Relaxed structures from a DFT study of interstitial O in amorphous Ga-Zn oxide (Ga:Zn = 5:1)

They can include metastable forms and reference structures, such as a clean host or a free molecule. Learned potentials proposed many of the starting structures, and made any amorphous part.

A periodic cell (Ga60O103Zn12, charge -2), relaxed in HSE06:
175
Lattice="12.78 0 0 0 12.78 0 0 0 12.78" pbc="T T T"
Zn 9.481 3.958 0.2
O 12.151 5.37 0.177
Ga 9.964 8.756 0.24
Ga 1.001 6.145 0.322
O 6.794 5.213 0.429
O 1.816 4.502 0.503
Ga 7.208 9.259 0.621
O 10.787 10.434 0.584
O 5.011 2.119 0.715
O 8.369 7.804 0.72
O 8.215 2.444 0.768
O 10.968 2.745 0.803
Ga 0.079 3.434 0.917
O 0.705 9.488 0.916
O 2.318 12.55 0.851
Ga 0.612 0.155 1.328
Zn 4.877 4.233 1.258
Ga 8.092 12.333 1.343
Ga 7.949 6.181 1.441
Zn 3.998 0.581 1.544
Ga 4.582 7.498 1.548
Ga 6.606 2.14 1.627
O 9.558 5.356 1.584
O 10.972 8.3 1.795
O 7.857 10.577 1.807
O 1.269 6.77 2.038
O 6.136 8.35 2.009
O 9.595 0.27 2.101
O 0.809 1.885 2.064
Ga 9.655 2.151 2.124
O 4.322 5.859 2.191
O 3.35 8.745 2.225
Ga 11.712 10.012 2.245
O 6.799 0.465 2.314
Ga 1.505 8.603 2.263
Zn 10.622 6.607 2.502
O 12.442 11.85 2.467
O 12.653 4.315 2.628
O 5.965 3.433 2.752
O 4.519 11.998 2.938
O 7.232 6.148 3.149
O 3.684 1.849 3.211
Ga 1.301 5.363 3.243
O 8.635 3.262 3.346
O 10.962 1.848 3.427
Ga 11.01 12.601 3.42
O 0.306 9.22 3.488
Ga 8.58 10.401 3.514
O 10.373 10.758 3.52
Ga 1.925 1.863 3.588
Ga 6.789 7.905 3.783
O 8.531 8.579 3.82
Ga 12.162 3.068 3.944
O 2.684 4.376 3.903
Ga 7.083 4.449 3.857
Ga 3.887 8.963 4.022
Ga 5.991 12.624 3.977
Zn 4.166 5.699 4.141
Ga 3.261 11.981 4.284
O 1.713 0.186 4.423
Ga 4.805 2.711 4.413
O 10.613 6.734 4.422
O 5.583 9.284 4.504
O 7.501 11.589 4.481
O 3.272 7.353 4.638
O 2.717 10.242 4.588
O 6.285 1.568 4.79
O 0.909 2.71 4.879
O 5.429 4.433 4.944
Ga 9.361 3.399 5.017
O 0.684 5.591 4.971
Ga 1.006 9.719 5.104
O 11.561 0.106 5.159
O 11.089 3.968 5.215
Ga 9.654 8.127 5.306
Ga 11.706 5.7 5.411
O 8.069 4.645 5.485
O 6.414 7.237 5.524
O 4.527 12.542 5.476
Ga 1.989 4.173 5.716
Ga 0.577 0.061 6.036
O 9.027 1.913 6
O 3.633 2.61 5.986
O 11.167 8.881 6.122
O 0.299 10.988 6.111
O 1.181 8.217 6.195
O 8.529 9.53 6.216
Ga 7.856 11.319 6.334
Ga 7.215 1.56 6.426
Ga 5.772 8.846 6.419
Ga 7.426 6.043 6.493
Ga 2.757 7.195 6.492
Zn 11.142 10.792 6.476
O 9.609 11.877 6.536
Ga 10.417 0.767 6.591
O 3.211 5.412 6.553
Ga 3.762 0.904 6.728
O 8.959 7.063 6.76
Zn 4.913 4.301 6.938
O 6.209 10.549 6.954
O 12.28 1.277 7.117
O 4.049 8.441 7.077
O 2.142 0.102 7.201
O 11.862 6.26 7.156
Ga 12.42 8.029 7.157
O 7.13 12.777 7.33
O 6.335 2.811 7.353
O 1.24 3.999 7.423
O 6.205 5.642 7.825
Ga 8.463 8.588 7.771
Ga 0.009 2.704 8.094
O 6.711 8.294 8.108
Ga 5.782 11.712 8.341
O 4.461 0.323 8.354
O 9.885 1.018 8.414
O 11.799 11.412 8.399
O 11.232 3.659 8.556
O 2.119 7.462 8.611
Ga 11.201 5.46 8.656
Ga 3.336 9.065 8.698
O 1.899 10.302 8.664
Ga 2.582 3.795 8.792
Ga 2.858 12.004 8.81
O 4.404 3.741 8.86
O 12.251 8.591 8.874
Ga 5.844 7.005 9.012
Ga 6.222 3.079 9.137
O 4.304 10.692 9.127
O 1.463 2.372 9.183
O 9.705 6.42 9.212
O 9.239 9.416 9.18
Ga 0.174 10.289 9.183
Zn 9.627 2.692 9.303
Ga 11.02 12.747 9.337
O 8.004 3.843 9.369
Zn 10.587 8.216 9.819
O 4.509 7.993 9.858
O 7.002 11.405 9.919
Ga 1.321 6.559 9.951
Ga 8.421 5.432 10.13
O 12.308 5.977 10.058
O 12.181 1.05 10.235
O 2.197 4.954 10.235
Ga 8.653 10.652 10.44
O 2.03 12.553 10.392
O 6.775 6.297 10.491
O 6.351 2.032 10.616
O 10.187 11.724 10.71
Ga 1.286 1.453 10.756
O 0.01 10.298 11.067
O 9.753 2.118 11.183
O 2.896 2.267 11.421
O 9.623 5.101 11.476
Ga 4.513 8.914 11.464
Zn 7.963 1.601 11.621
Zn 4.718 1.68 11.573
Ga 11.182 6.057 11.604
Ga 6.197 11.663 11.579
O 1.344 7.343 11.712
O 10.866 7.852 11.67
O 2.914 9.779 11.67
Ga 2.76 4.026 11.768
Ga 11.412 1.716 11.885
Ga 5.7 5.88 11.943
Zn 2.912 11.774 11.947
O 4.689 12.525 11.944
O 0.282 2.597 12.027
Ga 1.196 9.214 11.999
O 8.545 9.719 11.996
Ga 11.488 11.338 11.995
O 4.469 4.567 12.094
O 5.856 9.919 12.239
O 7.628 12.563 12.372
O 4.729 7.388 12.496
O 12.13 0.121 12.703
